Relaxed structures from a DFT study of gaseous Sn(iPr); name: isopropyltin

They can include metastable forms and fragments. An ion may have rearranged or come apart. Learned potentials proposed many of the starting structures.

The neutral form of Sn(iPr) (3 C, 7 H and 1 Sn atoms, doublet), relaxed in ωB97X-D3(BJ):
11
pbc="F F F"
Sn -0.902 -0.463 2.293
C -0.624 1.096 -0.207
C 0.262 0.079 0.52
C 0.598 -1.11 -0.376
H -1.582 0.651 -0.506
H -0.146 1.459 -1.125
H -0.843 1.975 0.41
H 1.185 0.577 0.833
H 1.242 -1.836 0.13
H -0.31 -1.638 -0.685
H 1.119 -0.79 -1.288

The cation of Sn(iPr) (3 C, 7 H and 1 Sn atoms, charge +1, singlet), relaxed in ωB97X-D3(BJ):
11
pbc="F F F"
Sn -0.99 -1.935 0.354
C -0.118 0.506 1.186
C 0.485 -0.442 0.139
C 0.088 -0.048 -1.292
H 0.033 1.553 0.907
H 0.297 0.34 2.181
H -1.226 0.42 1.277
H 1.549 -0.606 0.264
H 0.234 1.022 -1.463
H -0.995 -0.2 -1.509
H 0.645 -0.609 -2.043

The anion of Sn(iPr) (3 C, 7 H and 1 Sn atoms, charge -1, triplet), relaxed in ωB97X-D3(BJ):
11
pbc="F F F"
Sn -0.842 -0.601 2.397
C -0.613 1.109 -0.244
C 0.218 0.088 0.528
C 0.587 -1.087 -0.373
H -1.572 0.673 -0.553
H -0.104 1.46 -1.16
H -0.845 1.986 0.368
H 1.142 0.574 0.867
H 1.228 -1.806 0.147
H -0.312 -1.631 -0.687
H 1.113 -0.765 -1.29
